Relaxed surfaces of BaNd2CuO5 (P4/mbm)

Miller indices refer to the conventional cell with roughly a = 6.7 Å, c = 5.8 Å. A slab's termination, or an adsorbate's site, needn't be the most stable one. Unless it was free, the lattice is the bulk crystal's, which may come from another functional.

A (101) slab with OH added as an adsorbate (4 Ba, 4 Cu, 1 H, 8 Nd and 21 O atoms, net moment 3 μB), relaxed in r2SCAN with the first 10 atoms held:
38
Lattice="6.7215 0 0 0 8.8931 0 0 0 23.9186" pbc="T T F"
Nd 1.471 0.291 6.833
O 2.158 2.507 6.808
O 0.701 6.965 6.911
Cu 3.145 3.87 7.431
Ba 6.587 3.749 7.543
O 3.346 8.303 7.619
O 6.155 0.993 7.802
O 4.283 5.286 7.831
Nd 5.491 7.439 8.103
Nd 2.128 6.56 8.751
O 2.411 4.024 9.148
O 1.07 8.555 9.308
Cu 0.094 1.277 9.603
O 6.7 5.672 9.555
Ba 3.469 1.251 9.706
O 5.767 2.884 10.013
O 4.336 7.295 10.15
Nd 4.483 4.863 10.364
Nd 1.131 4.036 11.077
O 0.974 1.577 11.283
O 2.394 6.018 11.446
Cu 3.447 7.615 11.836
Ba 0.098 7.653 11.76
O 3.342 3.214 11.864
O 4.438 0.337 12.117
O 5.754 4.849 12.365
Nd 5.481 2.346 12.669
Nd 2.111 1.443 13.32
O 0.896 3.599 13.505
O 2.756 7.969 13.622
O 6.686 0.639 13.846
Cu 6.617 5.086 13.949
Ba 3.21 5.115 13.975
O 5.557 6.498 14.356
O 4.038 1.961 14.514
Nd 4.798 8.659 14.591
O 0.957 5.419 15.389
H 0.593 6.258 15.697

A (101) slab with OH added as an adsorbate (4 Ba, 4 Cu, 1 H, 8 Nd and 21 O atoms, net moment 3 μB), relaxed in r2SCAN with the first 10 atoms held:
38
Lattice="6.7215 0 0 0 8.8931 0 0 0 23.9186" pbc="T T F"
Nd 1.471 0.291 6.833
O 2.158 2.507 6.808
O 0.701 6.965 6.911
Cu 3.145 3.87 7.431
Ba 6.587 3.749 7.543
O 3.346 8.303 7.619
O 6.155 0.993 7.802
O 4.283 5.286 7.831
Nd 5.491 7.439 8.103
Nd 2.128 6.56 8.751
O 2.409 4.026 9.148
O 1.066 8.552 9.31
Cu 0.095 1.277 9.603
O 6.698 5.673 9.556
Ba 3.467 1.252 9.707
O 5.764 2.882 10.016
O 4.335 7.296 10.15
Nd 4.482 4.861 10.367
Nd 1.133 4.035 11.078
O 0.98 1.578 11.28
O 2.391 6.019 11.445
Cu 3.446 7.612 11.837
Ba 0.095 7.651 11.761
O 3.342 3.214 11.867
O 4.429 0.338 12.12
O 5.754 4.856 12.367
Nd 5.483 2.346 12.672
Nd 2.115 1.439 13.316
O 0.89 3.594 13.503
O 2.759 7.96 13.627
O 6.688 0.634 13.838
Ba 3.196 5.121 13.976
Cu 6.61 5.076 13.958
O 5.549 6.484 14.38
O 4.04 1.958 14.515
Nd 4.802 8.655 14.591
O 0.931 5.385 15.416
H 0.534 6.206 15.734

A (101) slab with O added as an adsorbate (4 Ba, 4 Cu, 8 Nd and 21 O atoms, net moment 4 μB), relaxed in r2SCAN with the first 10 atoms held:
37
Lattice="6.7215 0 0 0 8.8931 0 0 0 23.9186" pbc="T T F"
Nd 1.471 0.291 6.833
O 2.158 2.507 6.808
O 0.701 6.965 6.911
Cu 3.145 3.87 7.431
Ba 6.587 3.749 7.543
O 3.346 8.303 7.619
O 6.155 0.993 7.802
O 4.283 5.286 7.831
Nd 5.491 7.439 8.103
Nd 2.128 6.56 8.751
O 2.4 3.999 9.149
O 1.072 8.555 9.329
O 6.709 5.653 9.519
Cu 0.082 1.27 9.616
Ba 3.436 1.253 9.723
O 5.744 2.856 10.03
O 4.392 7.338 10.174
Nd 4.487 4.869 10.343
Nd 1.149 4.04 11.096
O 0.935 1.589 11.327
O 2.401 6.025 11.368
Ba 0.118 7.62 11.76
Cu 3.441 7.612 11.831
O 3.353 3.251 11.902
O 4.298 0.403 12.198
O 5.794 4.888 12.258
Nd 5.532 2.326 12.597
Nd 2.101 1.428 13.412
O 0.91 3.605 13.614
O 2.727 7.822 13.599
O 6.655 0.61 13.799
Ba 3.2 5.124 13.933
Cu 6.482 5.017 14.003
O 4.094 2.226 14.556
O 5.467 6.381 14.609
Nd 4.785 8.567 14.598
O 3.367 1.347 15.505

A (101) slab with O added as an adsorbate (4 Ba, 4 Cu, 8 Nd and 21 O atoms, net moment 2 μB), relaxed in r2SCAN with the first 10 atoms held:
37
Lattice="6.7215 0 0 0 8.8931 0 0 0 23.9186" pbc="T T F"
Nd 1.471 0.291 6.833
O 2.158 2.507 6.808
O 0.701 6.965 6.911
Cu 3.145 3.87 7.431
Ba 6.587 3.749 7.543
O 3.346 8.303 7.619
O 6.155 0.993 7.802
O 4.283 5.286 7.831
Nd 5.491 7.439 8.103
Nd 2.128 6.56 8.751
O 2.373 4.038 9.137
O 1.094 8.57 9.3
Cu 0.087 1.271 9.603
O 6.691 5.711 9.558
Ba 3.449 1.283 9.677
O 5.761 2.879 9.975
O 4.298 7.326 10.175
Nd 4.488 4.842 10.378
Nd 1.118 4.035 11.095
O 0.947 1.592 11.283
O 2.464 6.078 11.428
O 3.322 3.164 11.832
Ba 0.143 7.617 11.846
Cu 3.474 7.614 11.797
O 4.449 0.232 12.099
O 5.772 4.787 12.274
Nd 5.455 2.37 12.698
Nd 2.066 1.497 13.325
O 2.711 7.955 13.418
O 0.864 3.559 13.505
O 6.655 0.627 13.846
Cu 6.625 5.12 13.919
Ba 3.13 5.064 14.169
O 5.485 6.519 14.193
O 4.011 1.925 14.479
Nd 4.815 8.609 14.603
O 1.008 5.581 15.199

A (101) slab with O2H added as an adsorbate (4 Ba, 4 Cu, 1 H, 8 Nd and 22 O atoms, net moment 3 μB), relaxed in r2SCAN with the first 10 atoms held:
39
Lattice="6.7215 0 0 0 8.8931 0 0 0 23.9186" pbc="T T F"
Nd 1.471 0.291 6.833
O 2.158 2.507 6.808
O 0.701 6.965 6.911
Cu 3.145 3.87 7.431
Ba 6.587 3.749 7.543
O 3.346 8.303 7.619
O 6.155 0.993 7.802
O 4.283 5.286 7.831
Nd 5.491 7.439 8.103
Nd 2.128 6.56 8.751
O 2.414 4.02 9.152
O 1.067 8.551 9.31
O 6.7 5.667 9.547
Cu 0.098 1.278 9.605
Ba 3.473 1.252 9.703
O 5.77 2.881 10.02
O 4.344 7.294 10.148
Nd 4.487 4.861 10.363
Nd 1.132 4.033 11.082
O 0.99 1.579 11.28
O 2.396 6.021 11.434
Ba 0.102 7.647 11.75
Cu 3.454 7.617 11.829
O 3.346 3.228 11.882
O 4.442 0.343 12.108
O 5.77 4.876 12.359
Nd 5.483 2.344 12.678
Nd 2.118 1.432 13.325
O 0.89 3.599 13.525
O 2.767 7.955 13.612
O 6.687 0.627 13.828
Ba 3.194 5.14 13.957
Cu 6.584 5.065 13.983
O 5.509 6.444 14.416
O 4.048 1.936 14.519
Nd 4.817 8.633 14.598
O 0.916 5.137 15.499
O 0.861 6.313 16.304
H 0.026 6.177 16.774

A (101) slab with O2H added as an adsorbate (4 Ba, 4 Cu, 1 H, 8 Nd and 22 O atoms, net moment 3 μB), relaxed in r2SCAN with the first 10 atoms held:
39
Lattice="6.7215 0 0 0 8.8931 0 0 0 23.9186" pbc="T T F"
Nd 1.471 0.291 6.833
O 2.158 2.507 6.808
O 0.701 6.965 6.911
Cu 3.145 3.87 7.431
Ba 6.587 3.749 7.543
O 3.346 8.303 7.619
O 6.155 0.993 7.802
O 4.283 5.286 7.831
Nd 5.491 7.439 8.103
Nd 2.128 6.56 8.751
O 2.417 4.022 9.152
O 1.063 8.549 9.307
Cu 0.098 1.277 9.603
O 6.701 5.668 9.557
Ba 3.467 1.256 9.696
O 5.769 2.882 10.023
O 4.336 7.289 10.145
Nd 4.482 4.863 10.374
Nd 1.139 4.037 11.079
O 0.998 1.578 11.27
O 2.393 6.021 11.457
Ba 0.092 7.645 11.759
Cu 3.456 7.618 11.829
O 3.347 3.23 11.879
O 4.428 0.353 12.094
O 5.751 4.883 12.384
Nd 5.479 2.343 12.66
Nd 2.125 1.429 13.308
O 0.883 3.558 13.484
O 2.802 7.948 13.62
O 6.69 0.618 13.823
Cu 6.624 5.021 13.973
Ba 3.184 5.18 14.026
O 5.685 6.507 14.441
O 4.052 1.943 14.507
Nd 4.812 8.669 14.622
O 0.907 5.041 15.511
H 0.299 6.799 15.584
O 1.125 6.397 15.962

A (101) slab (4 Ba, 4 Cu, 8 Nd and 20 O atoms, net moment 4 μB), relaxed in r2SCAN with the first 10 atoms held:
36
Lattice="6.7215 0 0 0 8.8931 0 0 0 23.9186" pbc="T T F"
Nd 1.471 0.291 6.833
O 2.158 2.507 6.808
O 0.701 6.965 6.911
Cu 3.145 3.87 7.431
Ba 6.587 3.749 7.543
O 3.346 8.303 7.619
O 6.155 0.993 7.802
O 4.283 5.286 7.831
Nd 5.491 7.439 8.103
Nd 2.128 6.56 8.751
O 2.392 4.02 9.15
O 1.071 8.556 9.322
O 6.704 5.673 9.54
Cu 0.096 1.282 9.61
Ba 3.468 1.252 9.708
O 5.763 2.876 10.001
O 4.347 7.305 10.154
Nd 4.485 4.855 10.34
Nd 1.125 4.041 11.098
O 0.975 1.597 11.302
O 2.403 6.023 11.439
Ba 0.101 7.646 11.744
Cu 3.456 7.619 11.838
O 3.346 3.225 11.892
O 4.426 0.349 12.128
O 5.762 4.865 12.286
Nd 5.492 2.341 12.694
Nd 2.129 1.454 13.34
O 0.94 3.624 13.629
O 2.787 7.921 13.644
O 6.7 0.605 13.834
Ba 3.238 5.135 13.895
Cu 6.518 5.037 14.001
O 4.057 1.949 14.534
O 5.515 6.411 14.582
Nd 4.828 8.618 14.617

A (101) slab (6 Ba, 6 Cu, 12 Nd and 30 O atoms, net moment 6 μB), relaxed in r2SCAN:
54
Lattice="6.7215 0 0 0 8.8931 0 0 0 28.3198" pbc="T T F"
Nd 1.461 0.26 8.069
O 2.185 2.457 8.114
O 0.685 6.93 8.158
Cu 3.166 3.85 8.693
Ba 6.606 3.756 8.804
O 3.343 8.262 8.828
O 6.128 0.975 9.042
O 4.295 5.269 9.097
Nd 5.485 7.424 9.347
Nd 2.13 6.547 9.999
O 2.366 4.017 10.382
O 1.102 8.575 10.525
Cu 0.093 1.268 10.835
O 6.699 5.688 10.808
Ba 3.462 1.263 10.879
O 5.775 2.877 11.24
O 4.366 7.351 11.418
Nd 4.501 4.869 11.631
Nd 1.149 4.071 12.353
O 0.92 1.545 12.561
O 2.404 6.018 12.59
Ba 0.029 7.631 13.008
Cu 3.37 7.616 13.042
O 3.362 3.2 13.076
O 4.286 0.37 13.46
O 5.816 4.858 13.58
Nd 5.564 2.302 13.819
Nd 2.203 1.516 14.501
O 2.455 7.854 14.739
O 0.925 3.449 14.86
O 0.001 0.618 15.244
Cu 0.01 5.096 15.278
Ba 3.389 5.081 15.312
O 5.765 6.694 15.73
O 4.28 2.273 15.759
Nd 4.509 8.641 15.967
Nd 1.14 7.843 16.689
O 1.006 5.36 16.902
O 2.415 0.942 17.08
Ba 0.101 2.556 17.441
Cu 3.454 2.55 17.484
O 3.338 7.024 17.512
O 4.463 4.136 17.795
O 5.727 8.695 17.938
Nd 5.49 6.164 18.32
Nd 2.124 5.287 18.973
O 0.934 7.442 19.223
O 2.768 2.844 19.278
Ba 3.246 0.062 19.516
O 6.704 4.449 19.492
Cu 6.526 8.861 19.626
O 5.546 1.362 20.205
O 4.046 5.781 20.162
Nd 4.822 3.559 20.251

A (211) slab (8 Ba, 8 Cu, 16 Nd and 40 O atoms, net moment 6 μB), relaxed in r2SCAN with the first 29 atoms held:
72
Lattice="8.8931 0 0 1.2673 11.0752 0 0 0 27.1249" pbc="T T F"
O 1.483 4.193 11.806
Nd 4.049 4.513 11.767
O 4.023 6.85 11.953
Ba 7.62 3.207 12.227
Cu 3.807 8.745 12.227
O 8.254 8.745 12.227
Nd 9.919 10.594 12.182
Nd 6.589 6.896 12.272
O 3.592 10.64 12.501
O 4.865 2.222 12.648
Nd 2.298 1.902 12.687
O 8.535 5.881 13.096
O 2.182 8.538 13.242
Cu 1.267 4.956 13.562
O 5.714 4.956 13.562
Ba 6.348 10.494 13.562
O 0.352 1.374 13.883
O 2.892 4.031 14.029
Nd 9.129 8.011 14.438
O 6.563 7.691 14.477
O 9.103 10.347 14.624
O 3.174 1.168 14.898
Cu 7.62 1.168 14.898
Nd 4.838 3.017 14.853
Ba 3.807 6.705 14.898
Nd 2.776 10.394 14.943
O 7.405 3.063 15.172
O 1.052 5.72 15.319
Nd 7.379 5.399 15.358
O 1.255 1.693 8.131
Ba 5.154 3.416 8.472
O 5.638 8.985 8.528
O 2.685 7.551 8.769
Cu 1.775 9.003 8.987
O 5.635 0.933 9.075
Nd 8.126 1.225 9.106
Ba 4.196 11.05 9.061
O 7.95 3.608 9.195
O 3.406 4.89 9.425
Nd 1.575 3.433 9.534
Nd 4.692 7.209 9.489
Cu 7.567 5.333 9.596
O 9.573 10.145 9.755
O 7.615 7.089 9.999
Nd 7.302 9.49 9.984
O 3.482 2.289 10.408
O 5.987 5.034 10.553
Cu 5.171 1.463 10.912
O 0.552 1.576 10.953
Ba 1.241 6.911 11.063
O 5.489 8.902 11.34
O 6.698 0.545 11.51
O 4.804 9.255 15.613
O 5.946 1.006 15.872
O 1.981 8.402 16.134
Cu 6.368 8.497 16.161
Ba 1.158 2.775 16.409
O 5.378 4.858 16.379
O 7.964 7.682 16.589
Nd 4.016 0.429 16.987
O 3.092 10.862 17.232
O 4.183 2.743 17.533
O 8.313 4.659 17.489
Nd 6.766 2.994 17.609
Cu 3.957 4.588 17.562
Nd 0.905 6.543 17.582
O 3.252 6.244 17.69
O 6.128 9.415 17.743
Ba 9.028 10.167 17.678
O 8.292 1.545 17.835
Nd 3.459 8.645 17.932
O 1.505 8.34 18.897

A (201) slab (8 Ba, 8 Cu, 16 Nd and 40 O atoms, net moment 8 μB), relaxed in r2SCAN:
72
Lattice="6.7215 0 0 0 13.4467 0 0 0 27.4431" pbc="T T F"
O 2.702 0.515 8.123
O 6.436 2.69 8.168
O 0.754 7.222 8.256
Nd 4.454 1.845 8.879
Nd 5.775 8.455 8.915
Ba 0.068 4.906 9.274
O 4.275 6.679 9.265
O 0.774 10.089 9.339
O 5.782 13.301 9.31
Nd 1.149 1.437 9.374
O 2.669 3.417 9.414
Cu 3.316 5.112 9.435
Cu 0.063 11.77 9.437
Ba 3.339 11.94 9.441
Nd 2.128 8.071 9.822
O 4.13 9.396 10.422
O 3.414 0.795 10.886
O 5.649 2.556 10.893
O 2.35 5.848 10.876
O 6.671 7.736 10.914
O 1.007 12.492 10.881
Nd 5.635 0.319 11.818
Nd 4.524 6.974 11.855
O 5.825 5.094 12.122
Cu 3.369 10.088 12.149
Ba 3.356 3.294 12.224
O 4.371 11.713 12.153
Cu 6.712 3.369 12.259
O 2.478 8.397 12.324
Ba 0.028 10.127 12.313
O 0.942 1.707 12.421
Nd 2.224 13.272 12.708
Nd 1.145 6.476 12.794
O 4.298 0.872 13.692
O 3.378 5.904 13.697
O 5.797 7.672 13.725
O 2.436 10.821 13.718
O 0.017 12.59 13.746
O 0.937 4.175 13.751
Nd 4.506 12.018 14.649
Nd 5.585 5.222 14.735
O 4.303 3.34 15.022
Ba 3.389 8.367 15.13
O 5.839 10.096 15.119
Cu 3.351 1.678 15.184
Ba 6.717 1.753 15.22
O 1.01 6.781 15.29
Cu 0.008 8.406 15.294
O 2.464 13.4 15.322
Nd 2.274 4.728 15.625
Nd 1.163 11.519 15.588
O 2.289 2.491 16.55
O 3.311 10.757 16.53
O 0.054 4.252 16.557
O 4.368 6.001 16.562
O 5.711 12.646 16.567
O 0.769 9.098 17.021
Nd 5.489 10.422 17.621
O 6.03 1.63 18.029
Ba 6.7 6.553 18.002
Cu 3.424 6.724 18.006
Cu 6.676 13.382 18.008
Nd 4.51 3.61 18.069
O 2.421 5.192 18.133
O 4.135 8.405 18.104
Ba 3.429 0.141 18.169
O 0.914 11.814 18.178
Nd 2.414 10.039 18.528
Nd 1.094 3.202 18.564
O 4.115 11.271 19.187
O 3.075 2.357 19.275
O 6.062 4.532 19.32

A (100) slab (8 Ba, 8 Cu, 16 Nd and 40 O atoms, net moment 4 μB), relaxed in r2SCAN:
72
Lattice="6.7215 0 0 0 11.6462 0 0 0 29.243" pbc="T T F"
Ba 4.333 0.2 7.851
O 3.226 2.398 8.165
O 5.663 7.829 8.225
Cu 5.832 6.102 8.461
O 6.015 1.526 8.98
O 6.185 4.461 8.993
Nd 1.188 2.835 9.107
Nd 0.875 8.807 9.117
O 5.944 10.311 9.175
O 2.684 10.177 9.833
Nd 4.597 3.095 9.873
Nd 4.519 8.667 10.055
O 2.439 7.197 10.397
O 2.438 4.437 10.493
O 2.207 1.325 10.608
Cu 3.35 11.588 11.148
Ba 6.658 0.108 11.195
Cu 3.385 5.817 11.242
O 0.017 8.568 11.211
O 0.046 2.969 11.405
Ba 0.152 5.689 11.393
O 4.294 7.154 12.12
O 4.191 10.141 12.134
O 4.317 1.351 12.176
O 4.297 4.499 12.177
Nd 2.263 2.839 12.441
Nd 2.205 8.677 12.441
Nd 5.587 2.864 13.437
Nd 5.558 8.712 13.448
O 0.904 10.193 13.635
O 0.976 7.185 13.723
O 0.965 1.404 13.799
O 0.99 4.377 13.804
Ba 3.357 11.599 14.548
O 3.34 8.688 14.582
Cu 6.706 11.609 14.581
O 3.382 2.865 14.661
Cu 0.015 5.786 14.662
Ba 3.364 5.776 14.695
O 5.757 7.227 15.444
O 5.731 10.2 15.439
O 5.745 1.362 15.52
O 5.817 4.37 15.608
Nd 1.164 2.889 15.795
Nd 1.135 8.687 15.806
Nd 4.516 2.854 16.802
Nd 4.458 8.662 16.802
O 2.428 1.331 17.123
O 2.53 4.318 17.109
O 2.404 7.174 17.067
O 2.425 10.322 17.066
O 6.675 8.792 17.838
Ba 6.569 11.512 17.85
O 6.705 2.745 18.033
Ba 0.064 5.931 18.049
Cu 3.337 11.64 18.001
Cu 3.371 5.765 18.095
O 4.514 7.148 18.635
O 4.283 1.374 18.846
O 4.284 10.26 18.75
Nd 2.202 2.844 19.188
O 4.038 4.354 19.41
Nd 2.124 8.918 19.37
Nd 5.847 2.983 20.126
O 0.777 4.488 20.068
Nd 5.534 8.658 20.136
O 0.537 10.285 20.25
O 0.706 7.349 20.263
Cu 0.89 0.279 20.782
O 1.059 2.006 21.018
O 3.495 8.221 21.078
Ba 2.389 6.023 21.392

A (110) slab (6 Ba, 6 Cu, 12 Nd and 30 O atoms, net moment 4 μB), relaxed in r2SCAN with the first 21 atoms held:
54
Lattice="5.8231 0 0 0 9.5057 0 0 0 30.0585" pbc="T T F"
O 1.406 7.129 12.653
O 4.418 7.129 12.653
Nd 2.912 2.376 12.972
Ba 0 0 13.711
O 2.912 0 13.711
Ba 0 4.753 13.711
O 2.912 4.753 13.711
Nd 2.912 7.129 14.449
O 1.406 2.376 14.768
O 4.418 2.376 14.768
Nd 2.912 0.738 16.087
Cu 0 2.376 16.087
Nd 2.912 4.014 16.087
O 1.406 5.811 16.087
O 4.418 5.811 16.087
Cu 0 7.129 16.087
O 1.406 8.448 16.087
O 4.418 8.448 16.087
O 1.406 2.376 17.406
O 4.418 2.376 17.406
Nd 2.912 7.129 17.725
Nd 2.877 7.129 8.358
O 0.59 2.376 8.712
O 2.908 4.8 8.896
O 2.908 9.458 8.896
Ba 5.761 0.027 9.088
Ba 5.761 4.726 9.088
Nd 2.637 2.376 9.553
O 1.373 7.129 9.967
O 4.359 7.129 10
O 4.398 1.043 11.304
O 1.405 1.052 11.328
Cu 5.79 2.376 11.296
O 1.405 3.7 11.328
O 4.398 3.71 11.304
Cu 5.809 7.129 11.344
Nd 2.906 5.47 11.383
Nd 2.906 8.788 11.383
Ba 0.03 0.058 18.458
Ba 0.03 4.695 18.458
O 2.891 4.832 18.469
O 2.891 9.426 18.469
Nd 2.929 2.376 19.315
O 4.522 7.129 19.33
O 1.534 7.129 20.044
O 4.568 1.08 20.572
O 4.568 3.673 20.572
O 1.372 1.071 20.652
O 1.372 3.682 20.652
Cu 0.062 2.376 20.76
Nd 3.017 5.355 20.793
Nd 3.017 8.904 20.793
Cu 5.656 7.129 20.856
O 4.13 7.129 21.89

A (201) slab (8 Ba, 8 Cu, 16 Nd and 40 O atoms, net moment 4 μB), relaxed in r2SCAN:
72
Lattice="6.7215 0 0 0 13.4467 0 0 0 27.5525" pbc="T T F"
O 6.636 7.763 8.334
O 0.804 12.427 8.265
O 5.543 2.488 8.367
Nd 5.804 0.246 8.966
Nd 4.642 7.049 8.959
Ba 0.139 10.163 9.238
O 4.345 11.769 9.345
O 5.815 4.973 9.354
Cu 3.526 10.083 9.369
Ba 3.409 3.265 9.505
Cu 6.694 3.337 9.477
O 2.778 8.384 9.494
O 0.944 1.755 9.707
Nd 1.165 6.644 9.868
Nd 2.153 13.041 9.91
O 3.324 5.726 10.548
O 4.15 0.902 10.67
O 0.928 4.164 10.831
O 5.669 7.545 10.95
O 2.307 10.902 11.007
O 6.699 12.741 11.023
Nd 5.551 5.282 11.826
Nd 4.504 12.011 11.853
O 4.26 3.346 12.134
Cu 3.32 1.656 12.274
O 1.056 6.818 12.276
Ba 3.39 8.478 12.269
O 5.784 10.089 12.26
Ba 6.72 1.664 12.368
Cu 6.703 8.417 12.359
O 2.473 13.405 12.534
Nd 2.178 4.788 12.715
Nd 1.116 11.509 12.837
O 4.178 6.006 13.594
O 6.715 4.312 13.717
O 2.355 2.471 13.751
O 3.354 10.822 13.836
O 5.716 12.663 13.802
O 0.817 9.128 13.958
Nd 4.476 3.625 14.716
Nd 5.539 10.346 14.837
O 5.834 1.729 15.019
Ba 3.359 0.023 15.185
Cu 3.343 6.716 15.194
Cu 6.681 0.032 15.278
O 2.424 5.044 15.292
Ba 0.029 6.656 15.284
O 4.417 8.316 15.276
O 0.899 11.788 15.418
Nd 1.143 3.123 15.699
Nd 2.19 9.852 15.726
O 3.338 2.393 16.529
O 5.668 4.232 16.545
O 2.309 7.589 16.602
O 4.289 10.97 16.722
O 0.789 0.785 16.882
O 6.685 9.407 17.004
Nd 5.514 2.093 17.642
Nd 4.525 8.49 17.684
O 4.305 13.379 17.845
Ba 0.048 11.869 18.047
O 6.138 6.749 18.059
Cu 3.333 11.797 18.076
O 0.985 3.364 18.207
Cu 0.165 5.051 18.184
O 2.454 10.16 18.199
Ba 3.5 4.971 18.314
Nd 2.443 1.441 18.587
Nd 1.281 8.085 18.593
O 3.275 7.371 19.219
O 2.183 12.646 19.185
O 4.164 2.707 19.288

A (212) slab (10 Ba, 10 Cu, 20 Nd and 50 O atoms, net moment 7.8 μB), relaxed in r2SCAN with the first 36 atoms held:
90
Lattice="8.8931 0 0 3.8129 14.1452 0 0 0 27.0485" pbc="T T F"
Cu 1.267 0.455 12.083
O 5.714 0.455 12.083
Ba 7.62 7.528 12.083
O 8.535 1.201 12.802
Nd 4.838 4.986 12.768
O 7.405 4.699 12.917
O 10.376 8.25 12.874
O 9.245 11.748 12.989
Ba 1.267 3.649 13.128
O 3.174 10.722 13.128
Cu 7.62 10.722 13.128
Nd 11.191 13.051 13.093
Nd 4.049 8.393 13.164
O 4.023 2.599 13.34
O 5.995 9.695 13.268
O 4.865 13.194 13.382
Nd 6.589 2.312 13.489
O 2.892 6.097 13.455
O 5.714 6.843 14.174
Cu 10.16 6.843 14.174
Ba 7.62 13.916 14.174
O 8.535 7.589 14.894
Nd 4.838 11.374 14.859
O 6.563 0.492 14.966
O 7.405 11.087 15.008
O 5.432 3.991 15.08
Cu 3.807 2.964 15.22
O 8.254 2.964 15.22
Nd 7.379 5.294 15.184
Ba 10.16 10.037 15.22
Nd 0.236 0.635 15.255
O 2.182 1.938 15.359
O 4.023 8.987 15.431
O 9.945 5.436 15.474
O 11.785 12.485 15.546
Nd 6.589 8.7 15.58
O 0.715 1.658 8.263
O 1.93 5.811 8.665
Nd 2.263 0.101 8.804
O 3.492 2.763 8.823
Nd 8.63 6.407 8.791
Ba 4.911 4.736 8.947
O 6.638 7.872 9.001
Nd 7.925 9.932 8.997
O 4.092 13.016 9.012
O 7.684 4.33 9.079
O 9.899 11.062 9.118
O 6.91 11.906 9.102
Cu 11.464 12.054 9.097
O 4.765 0.383 9.312
Nd 1.456 3.52 9.284
Ba 7.521 1.131 9.577
Cu 5.097 8.14 9.963
O 9.442 8.179 10.003
Nd 8.684 12.775 10.617
O 3.603 8.927 10.742
Nd 2.325 6.633 10.852
O 11.184 12.404 10.916
O 1.571 1.947 11.035
Nd 4.055 1.952 10.99
Cu 7.556 4.409 11.005
O 9.133 5.5 10.959
Ba 5.088 11.464 11.028
O 3.165 4.438 11.092
O 5.973 3.355 11.157
O 4.954 6.757 11.24
Nd 10.44 10.038 11.348
O 7.891 10.247 11.255
O 6.582 13.819 11.298
Ba 3.913 6.068 16.218
O 5.725 13.239 16.153
Cu 10.159 13.223 16.222
O 8.565 14.008 16.84
Nd 1.019 3.481 16.892
O 6.556 6.75 17.017
Ba 6.365 2.261 17.226
O 3.452 3.269 17.189
O 8.236 9.319 17.198
O 5.243 10.437 17.202
Nd 9.224 7.421 17.272
Cu 3.854 9.203 17.271
O 9.925 11.782 17.311
Nd 7.561 11.662 17.366
O 0.389 1.21 17.518
O 2.449 8.027 17.467
Nd 2.759 0.718 17.598
Cu 7.23 5.414 18.032
Ba 3.986 12.503 18.238
O 8.123 3.941 18.31
O 6.382 13.019 18.851

A (111) slab (6 Ba, 6 Cu, 12 Nd and 30 O atoms, net moment 6 μB), relaxed in r2SCAN with the first 20 atoms held:
54
Lattice="8.8931 0 0 3.8129 8.0342 0 0 0 26.8462" pbc="T T F"
O 2.892 3.08 11.582
O 10.376 5.309 11.582
Nd 4.049 5.372 11.899
O 5.995 6.603 12.338
O 5.714 3.613 12.471
Cu 10.16 3.613 12.471
Cu 7.62 7.63 12.471
O 12.067 7.63 12.471
O 5.432 0.623 12.604
Nd 7.379 1.854 13.043
O 1.052 1.917 13.36
O 8.535 4.146 13.36
O 4.023 5.355 14.243
Ba 3.807 2.408 14.312
Nd 6.589 5.04 14.312
Ba 10.16 6.425 14.312
Nd 4.838 7.809 14.312
O 7.405 7.494 14.381
O 7.973 0.669 15.264
O 6.563 2.898 15.264
O 5.945 7.189 8.068
Nd 8.036 7.92 8.167
O 6.135 1.086 8.712
Cu 4.98 5.945 8.845
O 3.227 2.033 8.887
O 9.385 6.106 8.879
Cu 7.649 2.057 8.967
O 9.175 3.019 9.141
Nd 2.178 4.172 9.272
O 3.417 6.423 9.745
O 4.955 4.384 9.798
Ba 1.39 0.751 10.303
Ba 7.665 4.909 10.494
Nd 10.431 7.453 10.54
Nd 4.866 2.235 10.559
O 7.874 7.828 10.554
O 7.404 1.861 10.812
Nd 9.083 2.955 15.509
O 2.214 4.063 15.96
Cu 3.751 5.205 16.14
O 8.271 5.173 16.145
Cu 6.318 1.23 16.183
O 1.838 1.12 16.437
O 5.371 6.254 16.382
Nd 7.491 7.567 16.723
O 10.011 7.501 16.981
O 4.647 1.809 17.074
Ba 12.592 7.902 17.737
Nd 2.711 2.795 17.809
Ba 6.294 4.272 17.887
Nd 9.645 5.44 17.965
O 9.271 3.083 18.063
O 3.316 5.084 18.142
O 7.666 6.258 18.666

A (210) slab (8 Ba, 8 Cu, 16 Nd and 40 O atoms, net moment 5.3 μB), relaxed in r2SCAN with the first 24 atoms held:
72
Lattice="5.8231 0 0 0 15.0298 0 0 0 27.8238" pbc="T T F"
Nd 2.912 2.955 12.143
Nd 2.912 9.536 12.61
Cu 0 4.509 12.661
Ba 0 12.024 12.661
O 2.912 12.024 12.661
Nd 2.912 14.512 12.712
Nd 2.912 6.063 13.179
O 1.406 7.767 13.747
O 4.418 7.767 13.747
O 1.406 4.092 13.912
O 4.418 4.092 13.912
Ba 0 1.503 14.164
O 2.912 1.503 14.164
Cu 0 9.018 14.164
O 1.406 13.944 14.416
O 4.418 13.944 14.416
O 1.406 10.269 14.581
O 4.418 10.269 14.581
Nd 2.912 11.973 15.149
Nd 2.912 3.524 15.616
Ba 0 6.012 15.667
O 2.912 6.012 15.667
Nd 2.912 8.5 15.718
Cu 0 13.527 15.667
O 2.047 7.055 8.105
Ba 5.731 13.351 8.094
Cu 0.315 7.034 8.302
O 3.148 13.763 8.406
O 0.492 0.786 8.747
O 4.472 10.888 8.66
O 1.347 10.995 8.651
O 4.543 7.16 9.028
Nd 2.971 8.938 9.113
Nd 2.582 0.615 9.449
O 3.001 3.085 9.621
Ba 5.74 2.972 9.727
Nd 2.943 5.551 9.658
Cu 0.023 10.436 9.758
Nd 2.939 12.157 10.083
O 1.438 13.841 10.848
O 1.389 9.994 10.912
O 4.515 9.975 10.979
O 4.516 13.711 11.002
Cu 5.816 0.023 11.176
O 2.789 7.507 11.156
Ba 5.798 7.474 11.322
O 1.421 4.91 11.422
O 4.396 4.973 11.479
O 1.354 1.306 11.682
O 4.43 1.262 11.651
Nd 2.929 15.019 16.102
O 1.471 1.682 16.936
O 4.463 1.626 16.966
O 1.428 13.244 16.957
O 4.41 13.258 16.957
O 2.914 10.485 17.085
O 4.529 7.842 17.186
Ba 0.064 10.602 17.342
Cu 0.069 2.974 17.385
O 4.4 4.131 17.641
O 1.586 4.104 17.841
O 1.536 7.829 17.842
Nd 3.063 6.054 18.115
Ba 0.038 14.778 18.506
Nd 2.981 2.332 18.612
Cu 5.714 7.535 18.733
Nd 2.924 12.545 18.784
O 2.876 0.105 19.02
Nd 3.038 9.367 19.236
O 4.434 11.088 19.393
O 1.546 11.017 19.512
O 4.184 7.216 19.736
